Relaxed structures: amorphous SiO2/HfO2 with an oxide layer of 50% C and 50% Cs

Each slab has the added oxide between SiO2 below and HfO2 above. Learned potentials melted, quenched and relaxed it. DFT then relaxed only its middle, for up to 12 steps.

A slab (C4Cs4Hf24O106Si24), relaxed in r2SCAN:
162
Lattice="10.5 0 0 0 10.5 0 0 0 31" pbc="T T F"
O 8.5 3.417 5.137
O 6.526 1.433 5.655
Si 7.221 2.867 6.057
O 3.839 0.305 6.225
O 5.876 3.805 6.27
Si 9.366 3.855 6.527
Si 5.399 0.698 6.622
O 0.466 3.497 6.747
O 9.153 5.465 6.679
O 6.089 9.77 6.889
O 1.533 9.385 7.076
Si 2.679 0.043 7.373
O 8.234 2.994 7.409
O 3.312 3.668 7.37
O 7.688 7.738 7.467
O 1.906 1.447 7.605
Si 4.943 3.433 7.58
Si 1.785 3.06 7.672
O 5.182 1.82 7.812
Si 8.811 6.591 7.8
O 10.291 7.312 7.992
Si 6.584 8.789 8.057
Si 1.046 8.331 8.255
O 2.461 7.602 8.698
O 5.242 8.067 8.679
O 3.459 9.999 8.719
O 5.672 4.279 8.76
O 8.081 5.749 8.997
O 7.314 9.8 9.106
O 1.367 3.552 9.168
Si 3.756 8.474 9.251
O 0.505 9.265 9.469
Si 6.865 4.921 9.724
O 3.487 3.416 10.728
Si 1.891 3.686 10.66
O 5.978 5.858 10.718
Si 7.388 9.447 10.717
O 7.709 3.979 10.806
O 3.734 8.406 10.839
O 8.837 8.725 10.941
Si 10.404 9.124 10.944
O 6.188 8.562 11.266
O 1.58 5.097 11.416
O 7.304 0.344 11.555
O 1.187 2.558 11.608
O 0.831 8.028 11.685
O 5.386 2.054 11.849
O 0.035 10.491 11.828
Si 4.266 3.156 12.129
Si 4.667 8.53 12.181
Si 8.272 4.312 12.312
Si 5.793 5.78 12.323
O 9.665 5.147 12.373
Si 6.06 0.74 12.508
O 4.785 4.558 12.712
Si 0.719 5.247 12.797
O 4.972 10.068 12.792
O 7.201 5.325 13.016
O 5.183 7.127 12.955
Si 1.569 8.06 13.138
Si 1.622 2.574 13.175
O 8.491 2.942 13.164
O 3.116 8.444 13.205
O 3.24 2.571 13.261
Si 0.09 0.081 13.439
O 1.184 6.54 13.663
O 1.041 3.965 13.792
O 1.104 1.26 13.924
O 6.646 1.202 13.953
O 0.671 9.169 14.016
O 9.164 0.484 14.079
Si 8.145 1.761 14.237
Cs 3.76 0.156 15.538
O 8.212 2.297 15.748
Cs 4.711 6.641 16.129
O 6.867 10.49 16.709
O 2.176 8.411 16.84
Cs 0.152 4.424 16.879
O 2.048 2.081 17.04
Cs 9.822 9.347 17.002
Hf 7.22 1.966 17.444
O 5.383 2.723 17.463
C 6.258 9.945 17.732
C 2.136 7.793 17.919
O 6.01 8.763 17.869
O 7.782 3.981 18.019
O 2.913 4.92 18.11
C 2.067 1.606 18.172
O 1.054 7.142 18.34
O 5.904 0.399 18.625
O 1.412 0.579 18.602
O 3.16 7.657 18.714
O 8.548 1.26 18.785
Hf 4.26 3.696 18.772
O 5.949 5.03 18.751
C 7.106 4.538 18.952
O 2.813 2.127 19.161
Hf 2.23 6.011 19.779
O 7.613 4.575 20.139
O 0.736 4.794 20.25
O 3.786 4.909 20.47
O 0.228 9.821 20.455
O 7.388 9.782 20.494
Hf 9.042 0.611 20.582
O 5.02 2.54 20.633
O 3.822 10.241 20.599
Hf 5.733 0.611 20.687
Hf 1.894 0.704 20.72
O 0.043 1.904 21.017
O 7.482 1.78 21.414
O 2.142 7.556 21.388
O 5.545 7.687 21.729
O 2.368 2.321 21.831
O 9.098 7.502 21.755
Hf 0.577 3.686 21.857
Hf 7.417 3.684 21.945
Hf 3.847 8.679 21.942
Hf 3.873 3.686 22.011
Hf 0.274 8.544 21.991
Hf 7.385 8.502 22.018
O 9.2 4.396 22.444
O 2.028 9.969 22.447
O 5.703 4.528 22.519
O 2.182 4.78 22.546
O 9.137 9.983 22.494
O 5.626 10.141 22.476
O 0.402 3.523 24.113
O 3.9 3.515 24.115
O 7.396 3.519 24.118
O 0.401 8.773 24.114
O 3.901 8.767 24.106
O 7.401 8.771 24.11
O 0.402 0.799 24.3
O 3.902 0.794 24.308
O 7.403 0.798 24.303
O 0.4 6.05 24.311
O 3.9 6.041 24.302
O 7.402 6.046 24.305
Hf 2.148 4.931 24.597
Hf 5.651 4.926 24.596
Hf 9.152 4.933 24.598
Hf 2.151 10.181 24.592
Hf 5.653 10.181 24.592
Hf 9.152 10.182 24.593
Hf 0.403 2.266 25.695
Hf 3.902 2.264 25.699
Hf 7.402 2.264 25.698
Hf 0.402 7.52 25.699
Hf 3.902 7.515 25.69
Hf 7.402 7.517 25.693
O 2.15 1.116 26.121
O 5.654 1.117 26.12
O 9.152 1.116 26.121
O 2.147 3.558 26.071
O 5.647 3.559 26.075
O 9.153 3.558 26.069
O 2.153 6.369 26.122
O 5.651 6.368 26.116
O 9.149 6.37 26.127
O 2.154 8.81 26.065
O 5.651 8.809 26.064
O 9.151 8.811 26.067

A slab (C4Cs4Hf24O106Si24), relaxed in r2SCAN:
162
Lattice="10.5 0 0 0 10.5 0 0 0 30" pbc="T T F"
O 1.021 2.878 5.128
O 8.848 3.365 5.108
O 9.662 0.844 5.259
O 3.728 3.622 5.294
O 1.872 5.429 5.315
O 8.555 5.945 5.338
O 8.934 8.699 5.255
O 5.6 1.878 5.596
Si 10.038 2.383 5.648
O 6.349 4.383 5.59
Si 2.183 3.877 5.723
Si 7.954 4.515 5.854
O 3.03 7.819 5.942
Si 5.149 3.364 6.042
Si 8.817 10.15 5.99
Si 9.135 7.288 6.057
O 4.617 9.996 6.111
O 7.244 10.468 6.107
O 0.26 7.228 6.235
Si 1.817 6.752 6.27
Si 5.798 0.552 6.487
Si 4.233 8.568 6.777
O 5.679 7.827 6.972
O 10.024 2.492 7.276
O 2.139 3.711 7.344
O 8.223 7.359 7.416
O 8.171 4.303 7.47
O 9.385 9.998 7.492
O 4.959 3.397 7.669
O 2.187 6.271 7.782
O 5.723 0.973 8.069
Si 6.803 7.678 8.141
Si 9.48 3.697 8.218
O 0.044 4.913 8.32
O 3.749 8.803 8.291
O 1.15 9.013 8.289
Si 1.66 4.864 8.377
Si 5.413 2.364 8.816
Si 10.202 9.527 8.773
O 6.687 6.369 9.17
Si 2.462 8.871 9.229
O 6.442 8.691 9.393
O 6.749 2.824 9.627
O 9.589 3.089 9.729
O 10.264 0.343 9.792
O 2.29 4.571 9.819
O 4.252 2.147 9.919
O 9.184 8.791 9.88
O 2.242 7.573 10.175
O 2.564 10.112 10.261
Si 6.274 7.343 10.453
O 4.722 6.839 10.747
Si 9.079 10.225 10.767
O 7.774 0.733 10.884
Si 7.212 2.277 11.084
Si 9.913 3.071 11.332
Si 2.159 4.47 11.425
Si 3.298 7.196 11.351
Si 4.255 2.174 11.538
O 0.552 4.21 11.7
O 8.339 3.19 11.832
O 7.013 7.505 11.822
Si 2.813 10.043 11.865
O 5.837 2.35 12.001
O 3.208 3.345 11.967
O 0.025 1.772 12.055
O 2.615 5.9 12.085
O 3.858 0.74 12.179
O 3.478 8.586 12.211
O 9.466 9.945 12.319
O 1.492 10.189 12.743
Cs 9.524 6.692 12.814
Si 0.083 0.455 13.042
Cs 6.327 9.84 13.511
Cs 5.884 5.035 14.401
O 8.842 4.201 14.526
O 2.457 7.654 14.487
O 10.321 0.663 14.571
O 2.412 2.075 14.847
C 1.424 7.882 14.967
C 9.876 4.215 15.268
O 0.337 8.079 15.373
O 10.492 5.385 15.525
O 4.374 2.905 15.594
C 3.226 2.476 15.76
O 10.362 3.176 15.834
Hf 0.854 1.344 16.256
O 5.938 8.678 16.468
O 1.956 10.162 16.457
C 6.714 9.512 16.706
O 7.484 10.376 16.782
O 2.667 2.372 16.988
O 2.005 6.935 17.344
O 8.529 6.928 17.345
Hf 10.445 6.333 17.36
Cs 7.65 3.111 17.468
Hf 2.101 8.929 17.937
O 10.424 1.202 17.966
O 0.058 8.181 18.422
O 3.937 8.15 18.617
O 2.079 4.53 18.714
O 4.585 4.715 18.654
O 9.992 5.004 18.668
O 4.952 1.682 18.788
Hf 3.15 6.185 18.975
Hf 3.311 2.88 19.051
Hf 8.204 7.555 19.197
O 6.897 9.036 19.302
O 8.023 1.117 19.591
O 1.867 9.636 19.718
O 6.709 6.473 19.834
Hf 10.003 1.292 19.941
O 1.474 2.505 19.927
Hf 0.614 4.419 20.207
O 1.585 6.507 20.249
Hf 5.264 8.382 20.194
Hf 6.178 1.33 20.279
O 6.776 3.237 20.389
Hf 5.687 4.791 20.377
Hf 0.555 8.324 20.447
O 4.273 6.551 20.742
O 9.419 6.97 20.7
O 9.762 9.942 20.748
O 9.624 3.146 20.751
O 4.125 3.324 20.825
O 4.75 10.164 20.784
O 0.281 1.372 22.407
O 5.534 1.375 22.427
O 0.281 4.867 22.411
O 5.532 4.873 22.426
O 0.281 8.372 22.409
O 5.534 8.369 22.425
O 3.006 1.371 22.614
O 8.252 1.368 22.611
O 3.007 4.867 22.616
O 8.252 4.869 22.604
O 3.008 8.372 22.616
O 8.253 8.368 22.601
Hf 4.123 3.119 22.912
Hf 9.37 3.119 22.889
Hf 4.124 6.62 22.909
Hf 9.372 6.619 22.889
Hf 4.122 10.122 22.908
Hf 9.37 10.118 22.888
Hf 1.529 1.368 23.997
Hf 6.788 1.367 24.008
Hf 1.533 4.866 23.999
Hf 6.789 4.868 24.006
Hf 1.533 8.37 23.997
Hf 6.79 8.366 24.004
O 0.239 3.118 24.364
O 2.681 3.116 24.433
O 5.494 3.123 24.386
O 7.937 3.12 24.422
O 0.24 6.62 24.363
O 2.679 6.619 24.426
O 5.493 6.62 24.385
O 7.938 6.619 24.42
O 0.237 10.124 24.362
O 2.678 10.119 24.43
O 5.493 10.122 24.38
O 7.936 10.113 24.422

A slab (C4Cs4Hf24O106Si24), relaxed in r2SCAN:
162
Lattice="10.5 0 0 0 10.5 0 0 0 31" pbc="T T F"
O 0.058 4.29 5.426
O 0.013 8.662 5.418
O 9.067 2.102 5.534
O 8.322 10.027 5.496
O 1.52 6.485 5.668
O 8.272 7.332 5.691
O 6.614 1.457 5.815
O 2.605 4.09 5.79
O 2.578 8.879 5.757
O 8.034 4.657 5.888
Si 9.26 3.594 6.094
Si 1.286 8.006 6.146
Si 9.034 8.709 6.067
Si 8.101 0.973 6.17
Si 1.323 4.971 6.165
O 4.821 10.1 6.181
O 4.25 2.17 6.274
O 4.728 7.453 6.311
O 4.949 4.838 6.613
Si 3.943 8.838 6.607
Si 5.319 1.043 6.67
Si 3.852 3.66 6.703
Si 8.076 6.075 6.695
Si 5.199 6.271 7.317
O 6.773 6.34 7.578
O 9.481 3.463 7.712
O 9.126 8.83 7.691
O 8.233 0.871 7.793
O 1.112 4.947 7.793
O 9.29 6.03 7.776
O 1.049 8.034 7.758
O 3.565 8.89 8.186
O 5.707 0.946 8.261
O 3.523 3.583 8.263
Si 10.117 4.784 8.415
Si 10.39 8.672 8.694
O 4.507 6.543 8.765
Si 7.152 0.854 9.012
O 1.491 1.993 9.04
O 0.357 10.092 9.342
Si 2.734 2.963 9.471
Si 3.951 7.943 9.479
O 9.995 7.712 9.93
O 7.357 2.166 9.969
O 10.01 4.695 9.992
O 7.376 10.085 10.016
Si 0.712 0.985 10.056
O 2.563 7.506 10.296
O 3.736 2.078 10.398
O 2.218 4.183 10.408
O 4.944 8.536 10.528
O 9.874 1.719 10.572
Si 8.433 2.088 11.183
O 1.658 0.819 11.381
Si 9.817 7.668 11.528
Si 9.68 4.697 11.562
Si 7.515 9.875 11.635
Si 3.072 1.549 11.786
O 8.537 3.572 11.869
Cs 5.897 5.772 11.859
O 9.163 6.202 11.93
Si 2.377 7.381 11.893
Si 2.082 4.319 12.012
O 8.75 8.823 11.964
O 7.989 0.873 12.185
O 0.794 7.751 12.232
O 4.038 0.463 12.437
O 0.503 4.33 12.406
O 2.661 5.806 12.395
O 6.232 9.402 12.48
O 2.774 2.959 12.636
O 3.417 8.305 12.732
Si 4.608 9.478 12.858
O 6.07 3.552 14.233
O 4.721 9.591 14.466
O 9.01 3.849 15.04
C 8.541 4.907 15.061
O 8.118 5.991 15.068
Cs 9.012 0.607 15.209
C 6.037 3.096 15.373
O 6.06 1.754 15.607
O 2.606 1.057 15.741
Hf 4.462 0.471 15.87
O 6.032 3.789 16.468
O 0.15 2.233 17.024
Cs 1.951 8.016 16.978
O 2.659 4.091 17.275
O 9.457 8.842 17.287
O 4.625 9.718 17.287
Hf 2.09 1.97 17.436
Cs 6.528 7.325 17.493
O 4.255 1.792 17.791
Hf 6.191 2.599 18.245
O 7.895 1.504 18.328
C 2.302 4.744 18.297
O 8.017 4.026 18.448
O 2.102 0.162 18.458
O 1.095 5.157 18.48
C 9.356 9.02 18.51
Hf 9.599 2.606 18.653
O 8.264 9.363 19.098
Hf 4.163 0.025 19.199
O 3.101 4.948 19.315
O 10.412 8.826 19.317
O 1.316 2.507 19.415
O 4.459 8.595 19.593
O 5.861 1.006 19.688
O 5.752 3.85 19.651
O 9.751 1.008 19.918
O 8.886 6.528 20.096
Hf 1.12 0.241 20.277
O 9.781 3.908 20.258
Hf 7.896 4.787 20.286
Hf 7.759 0.506 20.359
Hf 1.177 4.284 20.522
O 6.196 6.068 20.677
O 3.039 0.366 20.889
Hf 4.529 4.685 20.993
Hf 10.222 7.564 21.089
Hf 5.257 7.837 21.173
O 6.737 9.436 21.225
O 7.567 2.784 21.272
O 1.082 6.161 21.355
O 1.098 9.102 21.442
O 2.898 3.519 21.502
O 3.813 6.311 21.791
O 8.763 0.298 22.292
O 0.911 0.899 22.484
O 4.081 8.714 22.59
O 0.699 4.003 22.657
O 8.946 5.114 22.748
O 9.118 7.945 22.804
O 5.529 4.328 22.864
O 6.434 7.702 22.945
Hf 2.037 2.497 23.11
Hf 7.021 2.81 23.131
Hf 2.322 9.652 23.145
Hf 7.463 9.548 23.213
O 6.326 0.888 23.286
Hf 1.929 5.759 23.367
O 1.471 7.728 23.482
O 3.349 1.048 23.637
Hf 7.6 6.231 23.893
Hf 10.02 0.733 24.056
O 2.965 3.954 24.116
O 8.654 2.228 24.177
Hf 9.809 4.041 24.273
Hf 4.808 7.868 24.348
Hf 10.193 8.012 24.514
O 7.531 4.304 24.579
O 3.512 6.282 24.574
Hf 4.936 0.638 24.719
O 0.617 2.421 24.698
Hf 4.819 4.541 24.679
O 8.843 9.69 24.721
O 0.841 9.784 24.666
O 0.392 5.701 24.759
O 6.127 9.449 24.839
O 3.614 9.43 24.878
O 5.897 6.254 25.112
O 5.266 2.588 25.193
O 8.659 6.989 25.286

A slab (C4Cs4Hf24O106Si24), relaxed in r2SCAN:
162
Lattice="10.5 0 0 0 10.5 0 0 0 30" pbc="T T F"
O 4.976 3.59 5.089
O 7.311 4.863 5.141
O 5.118 6.359 5.15
O 6.064 8.851 5.202
O 5.819 0.955 5.291
O 8.28 0.032 5.422
O 8.697 2.614 5.395
O 0.345 1.408 5.468
O 3.318 1.573 5.568
Si 5.746 4.946 5.606
Si 4.845 2.131 5.841
O 3.46 8.271 5.805
Si 6.719 10.214 5.826
O 9.864 5.05 5.899
Si 5.002 7.804 5.879
Si 9.296 1.217 5.972
Si 8.514 4.124 5.953
Si 1.825 1.175 6.146
O 1.703 10.051 6.151
O 1.164 7.209 6.357
Si 2.095 8.552 6.631
Si 0.31 5.913 6.931
O 5.679 4.941 7.238
O 1.847 2.175 7.434
O 5.481 2.404 7.351
O 7.958 3.794 7.45
O 5.318 7.782 7.479
O 6.62 9.999 7.464
O 9.252 0.925 7.601
O 1.253 4.799 7.663
Si 6.4 3.652 7.922
O 9.771 6.56 7.956
O 2.117 8.838 8.23
Si 1.799 3.466 8.412
Si 5.643 9.071 8.413
O 8.858 8.914 8.63
O 4.357 10.012 8.731
Si 9.158 0.034 8.942
O 3.242 3.737 9.106
Si 9.421 7.482 9.218
Si 2.822 9.856 9.285
O 0.684 2.954 9.525
O 6.512 3.522 9.498
O 2.427 0.872 9.746
O 10.471 0.409 9.832
O 6.183 8.488 9.81
O 7.887 0.453 9.914
O 8.384 6.639 10.135
O 0.226 7.748 10.16
Si 1.102 1.627 10.403
Si 3.423 3.887 10.721
O 2.472 9.123 10.697
O 3.438 5.512 10.931
Si 6.41 3.517 11.073
Si 1.205 8.3 11.291
Si 7.481 0.602 11.449
O 2.326 2.924 11.39
O 4.833 3.387 11.415
Si 5.96 8.443 11.394
O 7.049 2.143 11.741
O 7.091 4.846 11.673
Si 8.013 6.224 11.67
O 4.499 7.897 11.831
O 6.291 10.015 11.883
O 0.629 1.355 12.027
Si 3.463 6.611 12.13
O 7.018 7.487 12.139
O 1.916 7.168 12.187
O 0.379 9.22 12.361
O 8.708 0.253 12.48
O 9.16 6.141 12.73
Si 10.314 0.171 12.756
Cs 3.642 0.841 12.812
Cs 0.611 4.307 13.344
O 3.728 5.934 13.521
O 10.343 0.124 14.437
O 6.384 1.397 14.486
C 6.768 2.496 14.527
Cs 8.33 8.361 14.494
O 7.116 3.604 14.598
O 1.564 1.409 15.24
C 0.725 0.584 15.538
Cs 5.085 5.73 15.642
O 8.412 1.565 16.457
O 0.398 10.484 16.619
O 5.349 2.855 16.984
O 4.809 0.67 17.313
C 9.112 1.999 17.322
O 9.81 3.088 17.362
C 4.697 1.915 17.506
O 9.233 1.278 18.544
O 3.977 2.308 18.567
O 1.708 5.331 18.671
O 6.947 5.327 18.713
O 1.711 8.72 18.664
O 6.972 8.696 18.691
O 9.724 8.677 18.746
O 1.358 1.826 18.825
O 4.483 5.364 18.83
O 9.722 5.434 18.808
O 4.486 8.65 18.8
Hf 0.479 10.426 18.842
O 6.597 1.744 19.014
Hf 0.481 3.714 18.984
Hf 5.783 10.317 19.037
Hf 5.749 3.669 19.109
Hf 0.524 7.057 19.141
Hf 5.786 7.018 19.225
Hf 8.345 5.286 20.241
Hf 3.059 8.794 20.21
Hf 8.393 8.773 20.238
Hf 8.184 1.702 20.3
Hf 2.861 1.804 20.276
Hf 3.074 5.287 20.255
O 1.91 10.498 20.414
O 1.919 3.599 20.537
O 7.22 3.578 20.53
O 9.736 0.037 20.648
O 4.432 0.121 20.563
O 9.712 3.451 20.574
O 1.956 7.039 20.564
O 7.223 7.028 20.607
O 7.175 10.41 20.567
O 4.47 3.526 20.72
O 4.486 7.029 20.776
O 9.76 7.062 20.757
O 3.313 1.786 22.384
O 8.564 1.782 22.383
O 3.315 5.279 22.378
O 8.562 5.284 22.378
O 3.312 8.795 22.376
O 8.561 8.794 22.375
O 0.588 1.784 22.582
O 5.838 1.78 22.572
O 0.585 5.281 22.576
O 5.836 5.277 22.579
O 0.586 8.785 22.572
O 5.835 8.78 22.576
Hf 4.719 0.031 22.864
Hf 9.969 0.034 22.867
Hf 4.72 3.527 22.869
Hf 9.972 3.53 22.87
Hf 4.725 7.029 22.866
Hf 9.973 7.034 22.862
Hf 2.056 1.782 23.97
Hf 7.303 1.778 23.965
Hf 2.058 5.281 23.961
Hf 7.308 5.278 23.964
Hf 2.057 8.786 23.959
Hf 7.308 8.782 23.961
O 3.346 0.034 24.338
O 8.595 0.03 24.339
O 3.348 3.532 24.342
O 8.595 3.533 24.338
O 3.349 7.035 24.331
O 8.6 7.035 24.331
O 0.904 0.031 24.393
O 6.152 0.031 24.39
O 0.907 3.535 24.396
O 6.155 3.526 24.394
O 0.91 7.033 24.384
O 6.161 7.029 24.39

A slab (C4Cs4Hf24O106Si24), relaxed in r2SCAN:
162
Lattice="10.5 0 0 0 10.5 0 0 0 31" pbc="T T F"
O 4.485 0.013 5.083
O 4.401 7.62 5.146
O 4.502 2.638 5.63
O 2.312 8.982 5.723
Si 3.951 9.093 5.682
O 3.802 5.15 5.825
Si 5.057 1.201 6.08
O 6.688 1.162 6.245
Si 4.222 6.594 6.427
O 2.048 3.235 6.458
Si 3.596 3.694 6.474
O 0.42 6.954 6.86
Si 1.615 8.083 6.933
O 8.996 0.065 7.132
O 10.227 4.294 7.083
O 4.698 9.013 7.146
O 5.656 6.439 7.169
O 2.917 7.122 7.341
O 8.428 6.353 7.359
Si 7.608 0.792 7.561
O 4.47 0.941 7.598
Si 0.862 3.185 7.558
Si 9.959 5.845 7.599
O 0.477 1.61 7.741
O 0.916 9.347 7.733
Si 10.395 0.1 7.995
O 4.059 3.789 8.021
Si 6.963 6.134 8.061
Si 5.059 10.08 8.294
O 8.03 2.126 8.433
O 6.933 4.547 8.352
O 6.671 10.283 8.46
O 1.39 3.783 8.985
O 10.172 5.768 9.21
Si 7.185 3.245 9.254
O 6.882 7.105 9.346
Si 4.279 3.155 9.506
O 5.776 2.541 9.563
O 4.37 9.571 9.614
O 9.985 10.389 9.553
Si 0.84 4.941 9.993
O 3.397 1.914 10.106
O 1.933 6.069 10.379
O 7.817 3.782 10.646
O 4.217 4.349 10.632
Si 7.254 7.61 10.832
O 0.763 8.42 10.805
Si 9.963 9.391 10.825
O 8.591 8.523 10.875
Si 4.53 9.123 11.156
O 0.278 4.176 11.291
Si 1.889 7.384 11.344
O 3.352 8.06 11.418
O 5.993 8.465 11.413
Si 3.43 1.368 11.655
O 7.537 6.275 11.716
O 7.215 0.992 11.796
O 4.309 0.023 11.952
O 1.897 1.017 11.993
Si 7.5 4.667 11.974
O 10.014 10.332 12.145
Si 4.418 4.126 12.244
O 4.067 2.562 12.554
O 6.016 4.342 12.586
Si 10.312 3.841 12.807
O 1.483 6.878 12.815
Si 0.583 0.797 12.888
C 7.243 0.859 12.948
O 8.751 4.323 12.968
O 10.364 2.24 13.12
O 3.414 5.045 13.117
O 0.838 4.579 13.814
Si 2.05 5.712 13.814
O 7.276 0.731 14.104
O 0.931 10.443 14.25
Cs 8.608 7.184 14.675
O 5.162 7.635 14.732
C 2.11 0.082 14.994
O 2.626 1.203 15.01
O 2.331 6.283 15.251
O 2.505 9.534 15.573
C 5.347 7.931 15.9
O 8.337 4.596 16.083
Cs 10.199 2.144 16.326
Cs 4.519 4.574 16.297
O 0.203 7.861 16.441
O 6.452 8.413 16.413
Hf 2.158 7.692 16.809
O 4.443 7.737 16.893
Cs 4.91 0.677 16.965
C 8.17 4.649 17.316
O 7.003 4.498 17.854
O 9.209 4.9 18.118
Hf 10.009 8.58 18.119
O 9.334 10.425 18.114
O 2.395 6.354 18.218
O 8.114 7.643 18.395
O 1.567 8.969 18.401
Hf 6.045 8.007 18.517
O 1.188 3.287 18.613
O 8.258 2.338 18.771
O 4.692 3.075 18.762
O 2.892 0.83 19.166
O 6.733 9.723 19.299
O 10.381 7.086 19.359
Hf 6.555 3.253 19.625
O 4.418 8.711 19.629
Hf 8.376 0.489 19.748
Hf 2.897 2.713 19.651
Hf 9.983 3.453 19.686
O 6.231 6.383 19.677
Hf 8.593 6.294 19.919
Hf 1.666 6.244 20.055
Hf 2.454 9.671 20.203
O 8.133 4.412 20.422
O 6.462 1.357 20.744
O 3.202 4.908 20.707
O 9.508 1.856 20.823
O 10.476 5.188 20.76
O 9.243 9.611 20.903
O 1.28 3.067 21.131
O 1.74 7.879 21.124
Hf 5.663 9.717 21.092
O 5.691 3.884 21.287
Hf 5.124 5.908 21.37
O 3.729 2.186 21.53
O 1.299 0.235 21.565
O 8.961 7.062 21.846
O 6.294 7.982 21.787
O 3.794 9.96 21.795
Hf 0.123 1.986 22.464
Hf 2.754 3.75 22.567
O 3.868 6.781 22.603
Hf 5.458 2.107 22.663
Hf 10.078 9.047 22.696
O 6.304 5.641 22.939
Hf 10.179 5.594 22.856
O 6.259 10.457 22.934
O 1.715 5.327 23.079
Hf 2.618 0.236 23.314
O 9.808 3.661 23.36
Hf 7.481 7.279 23.395
O 9.767 0.493 23.456
O 1.866 2.164 23.486
O 4.5 3.788 23.588
O 1.333 9.291 23.617
O 7.288 2.368 23.651
O 0.246 7.202 23.865
Hf 2.337 7.36 23.869
O 8.423 8.959 24.012
O 4.334 0.979 24.137
O 8.544 5.701 24.101
Hf 8.056 0.617 24.572
Hf 5.142 5.501 24.611
O 3.454 9.093 24.569
Hf 5.374 9.544 24.551
O 5.94 7.572 24.721
Hf 8.18 3.744 24.786
O 3.388 6.233 25.113
O 6.526 4.503 25.585
O 8.779 2.088 25.691
O 6.614 10.425 25.741

A slab (C4Cs4Hf24O106Si24), relaxed in r2SCAN:
162
Lattice="10.5 0 0 0 10.5 0 0 0 30" pbc="T T F"
O 0.985 2.749 5.014
O 1.237 5.369 5.141
O 4.037 5.784 5.212
O 2.121 0.061 5.388
O 10.129 0.573 5.389
O 2.299 7.861 5.366
O 9.185 4.072 5.597
Si 1.067 1.28 5.723
Si 0.334 4.105 5.711
O 6.572 4.59 5.7
Si 2.515 6.272 5.689
O 8.583 8.67 5.693
O 7.373 2.01 5.776
O 6.233 7.219 5.76
Si 5.492 5.781 6.026
Si 7.741 3.559 6.228
O 6.373 9.893 6.233
Si 1.964 9.177 6.263
Si 9.562 9.841 6.302
Si 7.108 8.425 6.392
Si 7.122 0.737 6.791
O 0.416 9.106 6.813
O 8.574 0.166 7.318
O 1.441 1.63 7.292
O 0.587 4.054 7.312
O 2.531 6.176 7.307
O 5.068 5.57 7.586
O 2.905 9.26 7.589
O 7.752 3.458 7.883
O 3.155 3.699 7.857
O 6.284 1.317 8.048
Si 1.657 3.068 8.029
O 7.347 8.009 7.952
Si 3.575 5.255 8.141
Si 6.874 2.541 8.94
Si 2.687 9.319 9.177
Si 7.892 8.246 9.438
O 9.344 8.979 9.44
O 1.358 3.041 9.589
O 5.65 3.437 9.561
O 1.396 8.434 9.65
O 3.413 5.713 9.659
O 2.434 0.33 9.766
O 3.957 8.735 10.005
O 7.663 1.871 10.222
O 8.113 6.883 10.313
O 6.853 9.152 10.286
Si 0.068 8.834 10.487
Si 5.907 3.897 11.107
O 7.447 4.426 11.073
Si 1.278 3.338 11.162
Si 1.847 0.386 11.298
Si 3.418 5.602 11.258
O 0.347 10.247 11.252
O 10.259 3.809 11.414
O 10.207 7.711 11.607
Si 3.82 8.621 11.631
O 2.253 4.545 11.672
O 4.862 4.975 11.674
Si 8.736 7.034 11.833
Si 7.323 1.764 11.854
O 1.739 1.913 11.85
O 3.298 7.085 11.931
Si 6.769 9.242 11.905
O 5.886 2.543 12.02
Si 8.782 4.135 11.982
O 2.787 9.807 12.128
O 7.234 0.234 12.327
O 5.245 8.907 12.34
O 8.918 5.635 12.627
O 7.772 8.134 12.574
O 8.389 2.703 12.685
O 4.388 7.184 14.689
C 3.374 6.637 14.867
O 2.387 6.03 14.989
O 7.43 0.776 15.346
Cs 9.713 9.451 15.423
O 8.593 6.101 15.617
C 7.898 1.459 16.302
O 9.079 1.914 16.345
Cs 0.325 4.192 16.54
Cs 6.174 4.42 16.48
O 1.875 9.156 16.486
Cs 5.266 9.686 16.512
C 8.634 6.652 16.747
O 7.048 1.711 17.314
O 9.808 6.918 17.28
O 7.512 6.973 17.348
O 3.126 7.611 17.477
C 2.113 8.443 17.464
O 1.397 8.485 18.589
O 5.19 2.993 19.122
O 1.757 3.071 19.119
O 5.272 5.716 19.133
O 5.359 8.225 19.135
O 5.178 0.507 19.214
O 1.787 0.592 19.238
O 8.849 3.006 19.174
O 1.769 5.926 19.222
O 8.835 0.53 19.253
O 8.762 5.726 19.305
O 8.733 8.274 19.261
Hf 7.053 1.796 19.41
Hf 3.668 6.96 19.423
Hf 10.393 7.032 19.401
Hf 7.073 7.081 19.507
Hf 0.013 1.838 19.614
Hf 3.505 1.85 19.643
Hf 5.283 4.375 20.695
Hf 8.769 4.363 20.741
Hf 1.753 4.478 20.693
O 3.395 8.527 20.672
Hf 5.282 9.637 20.679
Hf 1.734 9.709 20.701
Hf 8.758 9.655 20.717
O 0.126 8.51 20.83
O 7.006 3.248 20.879
O 0.058 3.256 21.031
O 3.492 3.276 21.026
O 7.003 8.52 21.002
O 7.001 0.532 21.104
O 0.023 5.79 21.144
O 3.547 5.786 21.138
O 0.036 0.55 21.195
O 3.508 0.535 21.205
O 6.974 5.779 21.156
O 1.757 4.637 22.84
O 5.266 4.642 22.836
O 8.764 4.641 22.843
O 1.759 9.885 22.838
O 5.268 9.888 22.836
O 8.769 9.888 22.832
O 1.762 1.909 23.038
O 5.265 1.913 23.028
O 8.763 1.915 23.03
O 1.772 7.162 23.035
O 5.271 7.165 23.027
O 8.774 7.163 23.035
Hf 0.011 0.795 23.321
Hf 3.514 0.797 23.324
Hf 7.016 0.797 23.317
Hf 0.021 6.045 23.328
Hf 3.521 6.048 23.322
Hf 7.021 6.048 23.323
Hf 1.763 3.38 24.424
Hf 5.266 3.382 24.417
Hf 8.763 3.381 24.423
Hf 1.772 8.631 24.424
Hf 5.274 8.63 24.419
Hf 8.774 8.633 24.419
O 3.517 2.232 24.849
O 7.013 2.231 24.846
O 0.015 4.67 24.8
O 3.513 4.672 24.79
O 7.012 4.674 24.795
O 7.02 7.481 24.848
O 0.015 9.919 24.793
O 3.517 9.922 24.792
O 7.025 9.922 24.787
O 0.009 2.228 24.85
O 0.025 7.478 24.856
O 3.527 7.48 24.85
